Relaxed surfaces of SSe3Ag2As2Ba8 (P-4m2)

Miller indices refer to the conventional cell with roughly a = 6.7 Å, c = 13.3 Å. A slab's termination, or an adsorbate's site, needn't be the most stable one. Unless it was free, the lattice is the bulk crystal's, which may come from another functional.

A (100) slab (4 Ag, 4 As, 16 Ba, 2 S and 6 Se atoms), relaxed in r2SCAN with the first 16 atoms held:
32
Lattice="6.6773 0 0 0 13.4043 0 0 0 25.8159" pbc="T T F"
Se 3.339 0 11.239
Ag 0 3.397 11.239
Ba 3.339 3.352 11.239
Se 3.339 6.702 11.239
Ba 0 6.929 11.239
As 0 10.092 11.239
Ba 3.339 10.052 11.239
Ba 0 13.241 11.239
S 0 0 14.577
Ba 3.339 0.163 14.577
Ba 0 3.257 14.577
As 3.339 3.312 14.577
Ba 3.339 6.475 14.577
Se 0 6.702 14.577
Ag 3.339 10.007 14.577
Ba 0 10.147 14.577
Ag 3.339 10.033 7.64
Ba 0 3.255 7.7
Se 0 6.779 7.936
Ba 3.339 0.204 8.035
As 3.339 3.313 8.003
Ba 3.339 6.441 8.001
Ba 0 10.152 8.075
S 0 13.364 8.057
Ba 0 13.198 17.709
Ba 3.339 3.356 17.757
Ba 0 6.96 17.785
As 0 10.081 17.801
Se 3.339 0.06 17.865
Se 3.339 6.657 17.887
Ag 0 3.365 18.149
Ba 3.339 10.067 18.164

A (112) slab (6 Ag, 6 As, 24 Ba, 3 S and 9 Se atoms), relaxed in r2SCAN with the first 24 atoms held:
48
Lattice="9.4431 0 0 0 16.3965 0 0 0 31.1866" pbc="T T F"
Ba 7.082 1.215 13.533
Ba 7.082 9.465 13.569
Ba 0 13.621 13.609
Ba 0 5.498 13.663
Ba 4.722 5.576 13.717
Ba 4.722 13.699 13.664
Ba 2.361 1.586 13.794
Ba 2.361 9.732 13.757
Se 0 0.041 15.593
Se 4.722 0.041 15.593
Ag 7.082 4.102 15.567
As 2.361 4.171 15.616
Se 0 8.239 15.593
S 4.722 8.239 15.593
As 2.361 12.306 15.571
Ag 7.082 12.376 15.62
Ba 2.361 6.746 17.429
Ba 2.361 14.892 17.393
Ba 4.722 2.779 17.523
Ba 4.722 10.902 17.469
Ba 0 10.979 17.524
Ba 0 2.857 17.577
Ba 7.082 7.013 17.617
Ba 7.082 15.263 17.654
Ag 7.094 1.587 7.73
Ba 4.912 0.216 9.931
Ba 9.296 0.235 9.928
Ba 7.058 4.275 10.17
Ba 7.192 11.972 10.308
Ag 2.384 14.695 11.159
As 7.113 15.016 11.443
Se 9.388 2.704 11.749
Se 4.765 2.694 11.759
Se 4.788 11.095 11.94
As 7.082 6.65 11.978
S 9.292 11.06 12.107
S 9.292 5.418 19.08
Se 4.788 5.383 19.246
As 7.082 9.828 19.209
Se 4.765 13.784 19.428
Se 9.388 13.773 19.438
As 7.113 1.462 19.744
Ag 2.384 1.783 20.027
Ba 7.192 4.505 20.878
Ba 7.058 12.203 21.017
Ba 9.296 16.242 21.258
Ba 4.912 16.261 21.256
Ag 7.094 14.89 23.456

A (001) slab (2 Ag, 2 As, 8 Ba, 1 S and 3 Se atoms), relaxed in r2SCAN with the first 8 atoms held:
16
Lattice="6.6773 0 0 0 6.6773 0 0 0 26.126" pbc="T T F"
Ag 0 3.339 11.432
As 3.339 0 11.517
Ba 3.339 3.339 11.477
Ba 0 0 11.572
Ba 3.339 0 14.666
S 0 0 14.829
Se 3.339 3.339 14.829
Ba 0 3.339 14.992
Ba 0 3.339 7.964
Se 0 0 8.228
Se 3.339 3.339 8.169
Ba 3.339 0 8.335
Ba 0 0 17.938
As 0 3.339 18.121
Ba 3.339 3.339 18.088
Ag 3.339 0 18.344

A (201) slab (8 Ag, 8 As, 32 Ba, 4 S and 12 Se atoms), relaxed in r2SCAN with the first 20 atoms held:
64
Lattice="6.6773 0 0 0 27.6276 0 0 0 28.7587" pbc="T T F"
Ba 0 25.048 12.72
S 0 11.393 12.759
Ba 3.339 11.551 12.799
Se 3.339 25.207 12.759
Ba 0 14.554 13.547
Ba 3.339 0.832 13.57
Ag 0 0.876 13.581
As 3.339 14.607 13.56
Ba 3.339 17.676 14.325
Se 3.339 4.083 14.379
Ba 0 4.303 14.434
Se 0 17.896 14.379
Ba 3.339 7.333 15.189
As 0 7.372 15.199
Ag 3.339 21.104 15.178
Ba 0 21.239 15.212
Ba 0 10.428 15.96
Se 3.339 10.586 15.999
S 0 24.4 15.999
Ba 3.339 24.558 16.039
Se 3.339 6.039 8.062
Ba 0 6.103 8.099
Ag 3.339 22.874 8.325
Ba 3.339 9.194 8.405
As 0 9.088 8.865
Ba 0 23.194 8.857
Se 3.339 12.366 9.593
Ba 0 12.023 9.708
S 0 26.021 9.682
Ba 3.339 26.199 9.707
Ag 0 15.537 10.078
Ba 0 1.602 10.155
As 3.339 1.504 10.483
Ba 3.339 15.422 10.496
Ba 3.339 4.666 10.95
Se 0 4.824 11.106
Se 3.339 18.657 11.165
Ba 0 18.807 11.345
Ag 3.339 8.124 11.731
As 0 21.988 11.712
Ba 3.339 21.889 11.756
Ba 0 8.222 11.973
Ba 3.339 13.824 16.818
Ba 0 0.039 16.96
As 3.339 0.001 17.022
Ag 0 13.875 17.015
Ba 3.339 3.171 17.423
Se 0 3.326 17.594
Se 3.339 17.141 17.672
Ba 0 17.328 17.787
Ba 0 6.64 18.273
As 0 20.49 18.275
Ba 3.339 20.324 18.624
Ag 3.339 6.41 18.702
S 0 9.619 19.049
Ba 0 23.464 18.98
Ba 3.339 9.892 19.116
Se 3.339 23.617 19.207
As 3.339 12.824 19.902
Ba 3.339 26.589 19.934
Ba 0 12.672 20.275
Ag 0 26.802 20.392
Se 0 15.843 20.627
Ba 3.339 15.808 20.67
